Relaxed point defects in Al2C (P63/mmc)

Each is one defect in a periodic cell, named by the atoms that it adds and removes. Nearby atoms may have rearranged, and its site needn't be the most stable one. Unless it was free, the lattice is the bulk crystal's, which may come from another functional.

One interstitial C atom (Al48C25, charge -1, atomic moments summing to 0.3 μB), relaxed in r2SCAN:
73
Lattice="-9.3653 -5.4071 0 0 -10.8142 0 -6.2436 0 9.3295" pbc="T T T"
C -9.35 -10.813 0.009
C -6.237 -10.807 0.008
C -7.801 -8.06 0.043
C -4.671 -8.109 0.012
C -3.113 -5.413 0.015
C -1.562 -2.698 0.01
C -1.502 -8.152 0.077
Al -9.207 -14.537 0.919
Al -7.833 -6.131 0.949
Al -4.689 -11.754 1.02
Al -7.789 -11.736 1.017
Al -9.353 -8.997 1.037
Al -6.239 -8.995 1.031
Al -3.119 -9.038 1.028
Al -4.696 -6.295 1.032
Al -1.531 -6.321 1.042
Al -6.329 -3.644 1.035
Al -3.162 -3.588 1.034
Al -1.564 -0.902 0.999
C -8.038 -4.598 2.339
Al -4.698 -11.759 3.629
Al -10.912 -11.71 3.631
Al -7.809 -11.725 3.64
Al -9.386 -8.993 3.636
Al -6.259 -8.979 3.621
Al -3.121 -9.017 3.625
Al -4.706 -6.285 3.637
Al -6.345 -3.653 3.621
Al -3.167 -3.592 3.636
Al -10.937 -6.31 3.667
Al -7.844 -6.124 3.719
Al -9.22 -14.53 3.751
C -10.876 -13.547 4.6
C -6.253 -10.803 4.648
C -7.822 -8.048 4.607
C -3.118 -5.404 4.65
C -9.366 -10.801 4.658
C -3.129 -10.818 4.656
C -10.937 -8.109 4.676
C -4.684 -8.097 4.651
C -6.23 -5.391 4.737
C -7.79 -2.688 4.744
C -4.692 -2.707 4.69
C -9.389 -5.421 4.844
Al -4.682 -9.909 5.631
Al -12.478 -12.609 5.652
Al -9.355 -12.595 5.686
Al -10.935 -9.915 5.685
Al -7.813 -9.887 5.658
Al -12.495 -7.21 5.702
Al -9.373 -7.236 5.726
Al -6.256 -7.207 5.681
Al -10.954 -4.498 5.712
Al -4.672 -4.489 5.7
Al -6.221 -1.803 5.694
Al -7.769 -4.475 5.811
Al -14.001 -15.309 8.187
Al -12.456 -12.605 8.28
Al -9.364 -12.608 8.292
Al -14.039 -9.903 8.327
Al -10.932 -9.908 8.307
Al -7.822 -9.902 8.274
Al -12.471 -7.203 8.315
Al -9.35 -7.225 8.347
Al -6.245 -7.209 8.304
Al -10.92 -4.483 8.307
Al -6.242 -1.822 8.28
Al -7.796 -4.495 8.363
C -14.019 -13.504 9.234
C -6.263 -10.827 9.161
C -10.925 -13.514 9.294
C -9.37 -10.813 9.316
C -12.472 -5.394 9.27

One interstitial C atom (Al48C25, charge -3, atomic moments summing to 0.3 μB), loosely relaxed in r2SCAN:
73
Lattice="-9.3653 -5.4071 0 0 -10.8142 0 -6.2436 0 9.3295" pbc="T T T"
C -9.353 -10.824 0.006
C -6.232 -10.818 0.001
C -4.672 -8.116 0.014
C -1.527 -8.139 0.027
C -3.115 -5.414 0.012
C -1.552 -2.703 0.004
Al -9.218 -14.516 1.005
Al -4.686 -11.762 1.02
Al -7.792 -11.735 1.026
Al -9.33 -8.99 1.035
Al -6.26 -8.995 1.031
Al -3.092 -9.032 1.037
Al -4.702 -6.3 1.032
Al -1.532 -6.341 1.039
Al -7.807 -6.161 1.015
Al -6.355 -3.673 1.033
Al -3.163 -3.597 1.03
Al -1.531 -0.904 1.021
C -7.885 -4.537 2.337
Al -4.707 -11.751 3.633
Al -10.926 -11.729 3.634
Al -7.818 -11.719 3.637
Al -9.371 -8.975 3.626
Al -6.279 -8.967 3.621
Al -3.1 -8.999 3.631
Al -10.921 -6.282 3.644
Al -4.715 -6.289 3.632
Al -7.825 -6.146 3.649
Al -6.374 -3.668 3.629
Al -3.177 -3.589 3.637
Al -9.239 -14.499 3.664
C -10.915 -13.515 4.663
C -9.373 -10.798 4.657
C -6.256 -10.804 4.654
C -3.128 -10.808 4.661
C -10.939 -8.1 4.665
C -7.825 -8.072 4.654
C -4.695 -8.097 4.653
C -6.236 -5.398 4.746
C -3.126 -5.396 4.657
C -4.699 -2.702 4.695
C -9.384 -5.404 4.788
C -7.808 -2.684 4.751
Al -4.686 -9.903 5.639
Al -12.503 -12.597 5.676
Al -9.372 -12.599 5.692
Al -10.935 -9.904 5.675
Al -7.814 -9.895 5.673
Al -12.488 -7.202 5.694
Al -9.371 -7.211 5.702
Al -6.266 -7.203 5.688
Al -10.934 -4.48 5.702
Al -4.687 -4.497 5.697
Al -6.232 -1.797 5.695
Al -7.8 -4.483 5.786
Al -14.023 -15.321 8.207
Al -12.473 -12.615 8.287
Al -9.35 -12.607 8.296
Al -14.038 -9.928 8.308
Al -10.922 -9.915 8.318
Al -7.798 -9.907 8.296
Al -12.478 -7.214 8.304
Al -9.359 -7.219 8.333
Al -6.245 -7.226 8.307
Al -10.917 -4.49 8.3
Al -6.22 -1.812 8.291
Al -7.793 -4.501 8.356
C -14.027 -13.509 9.24
C -6.246 -10.826 9.212
C -12.471 -5.408 9.247
C -10.923 -13.517 9.288
C -9.359 -10.818 9.326
C -14.038 -8.102 9.316

Al in place of one C atom (Al49C23, charge +1), loosely relaxed in r2SCAN:
72
Lattice="-9.3653 -5.4071 0 0 -10.8142 0 -6.2436 0 9.3295" pbc="T T T"
Al -4.754 -11.737 1.012
Al -7.802 -11.62 0.996
Al -6.218 -9.051 1.003
Al -9.366 -8.975 0.989
Al -3.111 -8.995 0.984
Al -4.612 -6.315 0.989
Al -1.565 -6.238 0.972
Al -6.278 -3.613 0.988
Al -3.18 -3.633 0.999
Al -9.355 -13.978 1.083
Al -7.357 -6.518 1.156
Al -2.014 -1.15 1.181
Al -9.344 -5.41 2.159
Al -10.945 -11.7 3.596
Al -7.792 -11.681 3.626
Al -4.706 -11.725 3.599
Al -9.374 -9.039 3.603
Al -6.247 -9.033 3.596
Al -3.125 -9.008 3.6
Al -4.669 -6.315 3.575
Al -6.243 -3.604 3.591
Al -3.132 -3.623 3.582
Al -9.351 -14.258 3.71
Al -11.117 -6.432 3.693
Al -7.609 -6.411 3.696
C -9.36 -5.433 4.387
C -9.371 -10.817 4.631
C -4.679 -8.122 4.602
C -3.122 -5.418 4.634
C -4.687 -2.716 4.612
C -10.93 -13.513 4.65
C -7.796 -13.5 4.661
C -6.25 -10.82 4.685
C -3.147 -10.823 4.673
C -10.94 -8.146 4.675
C -7.794 -8.14 4.657
C -6.216 -5.404 4.666
Al -9.356 -7.235 5.617
Al -10.933 -4.511 5.628
Al -7.787 -4.508 5.631
Al -4.66 -4.516 5.648
Al -12.498 -12.614 5.65
Al -9.377 -12.57 5.687
Al -10.928 -9.929 5.668
Al -7.818 -9.909 5.678
Al -4.691 -9.908 5.661
Al -12.54 -7.263 5.686
Al -6.178 -7.243 5.67
Al -6.224 -1.82 5.667
Al -12.505 -12.606 8.247
Al -14.047 -9.875 8.248
Al -12.478 -7.224 8.236
Al -9.352 -7.2 8.233
Al -6.226 -7.165 8.227
Al -7.815 -4.466 8.247
Al -14.094 -15.33 8.283
Al -9.406 -12.597 8.253
Al -10.912 -9.917 8.264
Al -7.787 -9.94 8.301
Al -10.932 -4.501 8.251
Al -6.244 -1.748 8.277
C -14.062 -13.505 9.271
C -10.952 -13.522 9.281
C -12.498 -10.81 9.261
C -9.377 -10.812 9.307
C -14.05 -8.075 9.296
C -10.917 -8.107 9.28
C -7.792 -8.1 9.262
C -12.493 -5.405 9.257
C -9.358 -5.396 9.25
C -6.251 -5.367 9.264
C -7.812 -2.663 9.271

Al in place of one C atom (Al49C23, charge -1), loosely relaxed in r2SCAN:
72
Lattice="-9.3653 -5.4071 0 0 -10.8142 0 -6.2436 0 9.3295" pbc="T T T"
Al -4.77 -11.757 1.009
Al -7.808 -11.622 1.024
Al -6.222 -9.071 1.01
Al -9.383 -8.971 1.005
Al -3.109 -9.019 0.999
Al -4.616 -6.325 0.987
Al -1.573 -6.223 1.005
Al -3.19 -3.652 0.996
Al -6.285 -3.63 0.997
Al -7.381 -6.529 1.148
Al -9.36 -13.892 1.174
Al -2.009 -1.167 1.185
Al -9.372 -5.401 2.089
Al -10.947 -11.68 3.568
Al -7.776 -11.669 3.602
Al -4.713 -11.719 3.593
Al -9.365 -9.019 3.583
Al -6.239 -9.04 3.599
Al -3.141 -9.003 3.583
Al -4.666 -6.307 3.57
Al -6.236 -3.588 3.592
Al -3.131 -3.612 3.576
Al -9.334 -14.213 3.673
Al -11.088 -6.42 3.669
Al -7.623 -6.397 3.661
C -9.352 -5.412 4.388
C -10.933 -13.5 4.635
C -9.366 -10.808 4.612
C -4.681 -8.113 4.615
C -3.123 -5.403 4.645
C -4.682 -2.705 4.626
C -7.78 -13.489 4.679
C -6.241 -10.809 4.705
C -3.135 -10.821 4.654
C -10.931 -8.134 4.669
C -7.789 -8.131 4.652
C -6.217 -5.4 4.659
Al -12.491 -12.607 5.644
Al -9.347 -7.221 5.618
Al -10.923 -4.494 5.609
Al -7.791 -4.514 5.624
Al -9.367 -12.556 5.67
Al -10.917 -9.918 5.656
Al -7.82 -9.913 5.685
Al -4.669 -9.905 5.673
Al -12.526 -7.24 5.681
Al -6.189 -7.233 5.673
Al -4.661 -4.507 5.652
Al -6.223 -1.802 5.688
Al -9.396 -12.609 8.243
Al -12.479 -7.234 8.248
Al -9.343 -7.214 8.242
Al -6.239 -7.195 8.241
Al -10.942 -4.508 8.236
Al -7.814 -4.499 8.238
Al -14.1 -15.352 8.299
Al -12.519 -12.631 8.253
Al -7.783 -9.957 8.321
Al -14.054 -9.899 8.256
Al -10.911 -9.925 8.266
Al -6.233 -1.719 8.33
C -9.37 -5.405 9.243
C -14.071 -13.528 9.273
C -10.955 -13.537 9.272
C -12.501 -10.832 9.251
C -9.388 -10.831 9.31
C -14.045 -8.111 9.295
C -10.917 -8.123 9.282
C -7.798 -8.109 9.273
C -12.481 -5.42 9.263
C -6.255 -5.385 9.273
C -7.821 -2.685 9.255

Al in place of one C atom (Al49C23, charge +2, atomic moments summing to 0.2 μB), relaxed in r2SCAN:
72
Lattice="-9.3653 -5.4071 0 0 -10.8142 0 -6.2436 0 9.3295" pbc="T T T"
Al -9.37 -14.022 1.046
Al -4.758 -11.735 0.998
Al -7.807 -11.649 0.984
Al -6.207 -9.053 1.002
Al -9.373 -8.984 0.992
Al -3.112 -8.999 0.975
Al -4.617 -6.309 0.989
Al -1.563 -6.246 0.963
Al -6.271 -3.611 0.986
Al -3.184 -3.634 0.993
Al -1.981 -1.119 1.133
Al -7.346 -6.529 1.164
Al -9.341 -5.421 2.187
Al -10.945 -11.701 3.603
Al -7.795 -11.689 3.629
Al -4.714 -11.722 3.608
Al -9.371 -9.034 3.608
Al -6.247 -9.024 3.599
Al -3.129 -9.01 3.602
Al -4.679 -6.307 3.581
Al -6.243 -3.603 3.601
Al -3.138 -3.624 3.595
Al -9.359 -14.254 3.718
Al -11.098 -6.413 3.715
Al -7.595 -6.418 3.707
C -9.348 -5.429 4.391
C -10.932 -13.512 4.65
C -9.37 -10.814 4.626
C -4.682 -8.117 4.604
C -3.123 -5.413 4.632
C -4.69 -2.712 4.615
C -7.8 -13.501 4.66
C -6.256 -10.818 4.681
C -3.145 -10.823 4.669
C -10.936 -8.137 4.665
C -7.791 -8.137 4.668
C -6.214 -5.401 4.679
Al -12.5 -12.613 5.647
Al -9.353 -7.234 5.628
Al -10.94 -4.503 5.641
Al -7.788 -4.507 5.639
Al -9.377 -12.566 5.688
Al -10.927 -9.926 5.663
Al -7.819 -9.912 5.671
Al -4.69 -9.906 5.654
Al -12.541 -7.26 5.688
Al -6.174 -7.24 5.685
Al -4.659 -4.509 5.659
Al -6.23 -1.815 5.666
Al -12.501 -12.612 8.239
Al -9.409 -12.604 8.243
Al -12.48 -7.222 8.244
Al -9.36 -7.197 8.232
Al -6.23 -7.161 8.219
Al -10.935 -4.5 8.249
Al -7.815 -4.471 8.244
Al -14.079 -15.326 8.271
Al -14.045 -9.875 8.257
Al -10.915 -9.914 8.256
Al -7.798 -9.932 8.28
Al -6.237 -1.767 8.271
C -14.065 -13.515 9.269
C -10.952 -13.521 9.278
C -12.499 -10.819 9.265
C -9.378 -10.814 9.297
C -14.052 -8.079 9.31
C -10.915 -8.106 9.28
C -7.797 -8.096 9.254
C -12.496 -5.402 9.263
C -9.359 -5.388 9.256
C -6.25 -5.371 9.266
C -7.811 -2.662 9.276

C in place of one Al atom (Al47C25, charge +1), loosely relaxed in r2SCAN:
72
Lattice="-9.3653 -5.4071 0 0 -10.8142 0 -6.2436 0 9.3295" pbc="T T T"
C -6.237 -10.891 0.008
C -3.1 -10.817 0.014
C -6.279 -5.41 0.009
C -8.131 -13.686 0.433
C -1.251 -8.264 0.444
Al -9.385 -9.07 1.005
Al -6.237 -9.062 1.025
Al -7.87 -6.367 0.966
Al -4.714 -6.33 1.046
Al -3.138 -3.66 0.996
Al -1.516 -0.967 0.962
Al -7.814 -11.705 1.073
Al -4.661 -11.744 1.061
Al -3.088 -9.037 1.084
Al -1.563 -6.284 1.058
Al -6.284 -3.636 1.068
C -9.373 -13.872 1.212
Al -9.365 -14.279 3.418
Al -10.917 -11.615 3.642
Al -9.359 -8.994 3.629
Al -10.967 -6.282 3.578
Al -7.762 -6.278 3.573
Al -4.697 -6.27 3.64
Al -6.199 -3.577 3.631
Al -3.131 -3.568 3.617
Al -4.689 -11.671 3.672
Al -7.792 -11.607 3.669
Al -6.233 -8.983 3.665
Al -3.174 -9 3.653
C -7.815 -13.473 4.548
C -9.366 -5.326 4.483
C -10.917 -13.474 4.57
C -10.922 -8.072 4.638
C -7.8 -8.068 4.644
C -3.124 -5.362 4.65
C -12.487 -16.186 4.678
C -9.36 -10.764 4.703
C -6.237 -10.768 4.728
C -4.686 -8.069 4.686
C -6.243 -5.37 4.657
C -4.668 -2.674 4.662
Al -12.481 -12.575 5.61
Al -9.357 -12.608 5.637
Al -9.351 -7.138 5.564
Al -10.871 -4.46 5.59
Al -7.844 -4.452 5.589
Al -6.256 -1.81 5.646
Al -10.935 -9.867 5.686
Al -4.666 -9.857 5.746
Al -7.815 -9.84 5.742
Al -12.469 -7.172 5.675
Al -6.254 -7.161 5.692
Al -4.679 -4.469 5.686
Al -9.62 -7.083 8.143
Al -12.244 -12.493 8.169
Al -6.263 -1.968 8.219
Al -9.34 -12.627 8.284
Al -14.046 -9.98 8.294
Al -10.866 -9.924 8.311
Al -6.255 -7.29 8.332
Al -12.52 -7.219 8.306
Al -7.824 -4.574 8.25
Al -11.003 -4.534 8.273
Al -14.179 -15.34 8.415
Al -7.686 -9.928 8.416
C -6.255 -0.236 9.164
C -14.026 -8.199 9.315
C -10.892 -8.132 9.324
C -9.381 -5.481 9.321
C -6.253 -5.457 9.3
C -7.844 -2.788 9.297
C -10.964 -2.737 9.309

C in place of one Al atom (Al47C25, charge -1), loosely relaxed in r2SCAN:
72
Lattice="-9.3653 -5.4071 0 0 -10.8142 0 -6.2436 0 9.3295" pbc="T T T"
C -3.114 -10.843 0.008
C -4.624 -8.131 -0.001
C -6.256 -5.432 0.003
C -3.126 -5.438 0.001
C -8.046 -13.598 0.283
C -1.33 -8.205 0.275
Al -4.693 -11.746 1.026
Al -6.228 -9.061 1.026
Al -9.385 -9.029 1.011
Al -7.864 -6.354 0.973
Al -4.67 -6.328 1.027
Al -6.289 -3.668 1.045
Al -3.134 -3.65 1.001
Al -1.515 -0.96 0.967
Al -7.88 -11.709 1.08
Al -3.074 -9.069 1.061
Al -1.491 -6.305 1.083
C -9.385 -13.671 1.207
Al -9.372 -14.255 3.299
Al -10.951 -11.63 3.638
Al -7.784 -11.605 3.636
Al -9.365 -8.975 3.632
Al -3.168 -9.01 3.642
Al -10.945 -6.3 3.593
Al -7.79 -6.288 3.586
Al -4.683 -6.278 3.646
Al -6.207 -3.599 3.611
Al -3.124 -3.587 3.637
Al -4.692 -11.68 3.652
Al -6.235 -9.004 3.662
C -7.821 -13.479 4.513
C -9.371 -5.353 4.515
C -10.928 -13.482 4.569
C -12.495 -10.783 4.693
C -9.364 -10.775 4.675
C -6.236 -10.786 4.713
C -3.126 -10.794 4.666
C -10.922 -8.081 4.674
C -7.799 -8.085 4.657
C -4.684 -8.089 4.68
C -6.246 -5.382 4.654
C -4.675 -2.686 4.651
Al -9.357 -12.625 5.606
Al -9.342 -7.161 5.646
Al -10.865 -4.466 5.583
Al -7.86 -4.452 5.576
Al -6.264 -1.818 5.635
Al -12.499 -12.596 5.67
Al -10.921 -9.882 5.7
Al -7.811 -9.872 5.739
Al -4.673 -9.887 5.748
Al -12.482 -7.178 5.684
Al -6.25 -7.177 5.682
Al -4.697 -4.473 5.7
Al -6.258 -1.94 8.22
Al -12.514 -12.591 8.328
Al -9.373 -12.629 8.279
Al -14.045 -9.947 8.307
Al -10.887 -9.931 8.311
Al -12.479 -7.221 8.315
Al -9.335 -7.174 8.326
Al -6.253 -7.237 8.312
Al -7.825 -4.551 8.264
Al -10.969 -4.537 8.277
Al -14.18 -15.327 8.422
Al -7.683 -9.93 8.425
C -6.248 -0.22 9.194
C -10.986 -13.547 9.313
C -12.486 -10.847 9.326
C -14.019 -8.175 9.317
C -6.253 -5.406 9.306
C -7.847 -2.765 9.289

C in place of one Al atom (Al47C25, charge +2, atomic moments summing to 0.3 μB), loosely relaxed in r2SCAN:
72
Lattice="-9.3653 -5.4071 0 0 -10.8142 0 -6.2436 0 9.3295" pbc="T T T"
C -6.278 -10.852 0.015
C -9.362 -10.795 0.012
C -3.143 -10.832 0.023
C -7.81 -8.069 0.023
C -4.632 -8.127 0.015
C -6.218 -5.425 0.012
C -3.081 -5.445 0.014
C -4.722 -2.726 0.012
C -1.545 -2.661 0.011
C -9.365 -15.95 0.077
C -8.054 -13.672 0.094
C -1.314 -8.264 0.097
C -9.362 -14.427 0.262
Al -7.858 -11.752 1.044
Al -6.238 -9.019 1.047
Al -4.653 -6.33 1.048
Al -6.286 -3.651 1.043
Al -4.704 -11.741 1.054
Al -3.063 -9.055 1.054
Al -9.366 -8.995 1.05
Al -7.791 -6.251 1.051
Al -1.493 -6.347 1.054
Al -3.114 -3.618 1.056
Al -1.562 -0.854 1.051
Al -4.683 -11.716 3.647
Al -6.249 -9.008 3.646
Al -7.807 -6.281 3.648
Al -4.688 -6.287 3.65
Al -9.377 -14.399 3.721
Al -10.921 -11.713 3.661
Al -7.827 -11.719 3.651
Al -9.386 -9.015 3.655
Al -3.11 -9.011 3.654
Al -10.935 -6.297 3.655
Al -6.251 -3.599 3.653
Al -3.127 -3.598 3.664
C -12.489 -16.217 4.673
C -10.937 -13.511 4.702
C -7.808 -13.509 4.689
C -9.372 -10.809 4.681
C -6.251 -10.806 4.667
C -10.93 -8.104 4.68
C -7.808 -8.107 4.665
C -4.689 -8.104 4.667
C -9.367 -5.395 4.681
C -6.245 -5.395 4.675
C -3.128 -5.399 4.674
C -4.688 -2.697 4.674
Al -12.508 -12.604 5.67
Al -9.371 -12.594 5.718
Al -10.933 -9.911 5.7
Al -7.812 -9.915 5.661
Al -4.681 -9.912 5.657
Al -12.488 -7.204 5.695
Al -9.361 -7.214 5.671
Al -6.248 -7.196 5.657
Al -10.936 -4.511 5.706
Al -7.793 -4.499 5.702
Al -4.692 -4.49 5.694
Al -6.238 -1.786 5.675
Al -13.938 -15.388 8.233
Al -12.426 -12.579 8.245
Al -7.916 -9.98 8.239
Al -6.249 -7.09 8.234
Al -9.377 -12.617 8.329
Al -14.058 -9.9 8.323
Al -10.928 -9.928 8.325
Al -12.471 -7.207 8.321
Al -9.41 -7.183 8.252
Al -10.917 -4.526 8.326
Al -7.789 -4.495 8.321
Al -6.237 -1.849 8.256
